Relaxed crystal structures

Ba4Bi3 (I-43d), relaxed in PBE:
{"group": "I-43d", "cell": {"a": 10.705}, "sites": [["Ba", "16c", 0.0721, 0.0721, 0.0721], ["Bi", "12a", 0.375, 0, 0.25]]}

Ba2La2Bi3 (I213), relaxed in PBE:
{"group": "I2_13", "cell": {"a": 10.247}, "sites": [["Ba", "8a", 0.0762, 0.0762, 0.0762], ["La", "8a", 0.3197, 0.3197, 0.3197], ["Bi", "12b", 0.3929, 0, 0.25]]}

Ba5Bi3 (P63/mcm), relaxed in PBE:
{"group": "P6_3/mcm", "cell": {"a": 10.27, "c": 7.979}, "sites": [["Ba", "4d", "1/3", "2/3", 0], ["Ba", "6g", 0.2549, 0, 0.25], ["Bi", "6g", 0.6089, 0, 0.25]]}

Ba2Bi (I4/mmm), relaxed in PBE:
{"group": "I4/mmm", "cell": {"a": 5.345, "c": 19.275}, "sites": [["Ba", "4c", 0, 0.5, 0], ["Ba", "4e", 0, 0, 0.3205], ["Bi", "4e", 0, 0, 0.134]]}

BaLaBi (I4/mmm), relaxed in PBE:
{"group": "I4/mmm", "cell": {"a": 5.061, "c": 18.925}, "sites": [["La", "4c", 0, 0.5, 0], ["Ba", "4e", 0, 0, 0.3233], ["Bi", "4e", 0, 0, 0.1271]]}

BaYBi (I4/mmm), relaxed in PBE:
{"group": "I4/mmm", "cell": {"a": 4.984, "c": 18.418}, "sites": [["Y", "4c", 0, 0.5, 0], ["Ba", "4e", 0, 0, 0.3254], ["Bi", "4e", 0, 0, 0.12]]}

BaCaBi (I4/mmm), relaxed in PBE:
{"group": "I4/mmm", "cell": {"a": 5.1, "c": 18.415}, "sites": [["Ca", "4c", 0, 0.5, 0], ["Ba", "4e", 0, 0, 0.3274], ["Bi", "4e", 0, 0, 0.1261]]}

Ba3LaBi2 (Immm), relaxed in PBE:
{"group": "Immm", "cell": {"a": 5.377, "b": 5.086, "c": 18.867}, "sites": [["La", "2d", 0.5, 0, 0.5], ["Ba", "2b", 0, 0.5, 0.5], ["Ba", "4i", 0, 0, 0.3226], ["Bi", "4i", 0, 0, 0.1298]]}

Ba3LaBi2 (Cmcm), relaxed in PBE:
{"group": "Cmcm", "cell": {"a": 18.975, "b": 7.449, "c": 7.293}, "sites": [["La", "4a", 0, 0, 0], ["Ba", "4b", 0, 0.5, 0], ["Ba", "8g", 0.3222, 0.2527, 0.25], ["Bi", "8g", 0.13, 0.2356, 0.25]]}

Ba5LaBi3 (Fmmm), relaxed in PBE:
{"group": "Fmmm", "cell": {"a": 7.372, "b": 22.48, "c": 19.077}, "sites": [["La", "8e", 0.25, 0.25, 0], ["Ba", "16o", 0.2495, 0.0854, 0], ["Ba", "8i", 0, 0, 0.3221], ["Ba", "16m", 0, 0.3327, 0.3217], ["Bi", "8i", 0, 0, 0.1358], ["Bi", "16m", 0, 0.3277, 0.1292]]}

Ba4La2Bi3 (Fmmm), relaxed in PBE:
{"group": "Fmmm", "cell": {"a": 7.257, "b": 22.086, "c": 18.919}, "sites": [["Ba", "8e", 0.25, 0.25, 0], ["La", "16o", 0.2556, 0.0802, 0], ["Ba", "8i", 0, 0, 0.3214], ["Ba", "16m", 0, 0.3346, 0.3234], ["Bi", "8i", 0, 0, 0.1251], ["Bi", "16m", 0, 0.3388, 0.1312]]}
